Crystal record: CsLiCuF4 (P4/mmm)

CsLiCuF4 was derived from CsLiMgF4 (P4/mmm; itself a randomly generated crystal) by replacing Mg by Cu.

Our DFT code relaxed the cell in PBE, with our DFT code's soft PAW datasets, plane waves to 420 eV, Gaussian smearing of 0.1 eV. A copy was also relaxed with the machine-learned potential SevenNet-l3i5 and r2SCAN (our DFT code).

Computing times, on virtual CPUs of a shared Intel Xeon (Granite Rapids) server
Method | k-points | One run
PBE (our DFT code) | 10×10×6 | 2.2 min on 1 CPU
r2SCAN (our DFT code) | 10×10×6 | 2.2 min on 2 CPUs
HSE06 (our DFT code) | 6×6×3 | 3.5 min on 2 CPUs
SevenNet-l3i5 | n/a | under 1 s on 1 CPU
One run is the wall time to compute the 7-atom cell from scratch, at fixed geometry with those k-points, plus any analysis of its bands, orbitals and charges, which differs between methods.

A machine-learned potential finds that this structure, once disturbed, distorts and gains at least 90 meV per atom. The density of states is a broadened average over interpolated bands, and can be 20% or more from the value at the Fermi level itself. PBE often misses the gap of magnetic compounds like this one. Bulk CsLiCuF4 was computed with parallel spins. At its relaxed geometry under PBE, the lower of two antiparallel starts ends within 15 meV per magnetic atom, so the true order is left open.

Formation energy (eV/atom): PBE gives −2.174, SevenNet-l3i5 gives −2.221, r2SCAN gives −2.424
Spin moment per atom (μB): PBE gives 0.14, r2SCAN gives 0.14
Volume per atom (Å³): PBE gives 16.81, SevenNet-l3i5 gives 16.60, r2SCAN gives 15.83
Density of states at E_F (states/eV per atom): PBE gives 0.13, r2SCAN gives 0.08

It has no band gap in PBE, and the states at the Fermi level are mainly Cu d and F p. Local-orbital PBE+D3 in the program CP2K disagrees on the band gap, giving 0.83 eV.

At 0 K, PBE finds almost no stiffness against one strain, though r2SCAN finds no imaginary vibration at the zone centre.

{"space_group": "P4/mmm (No. 123)", "abc_angstrom": [4.095, 4.095, 7.019], "angles": [90, 90, 90], "sites": [["Li", "1c", 0.5, 0.5, 0], ["F", "2f", 0, 0.5, 0], ["F", "2g", 0, 0, 0.2771], ["Cu", "1a", 0, 0, 0], ["Cs", "1d", 0.5, 0.5, 0.5]]}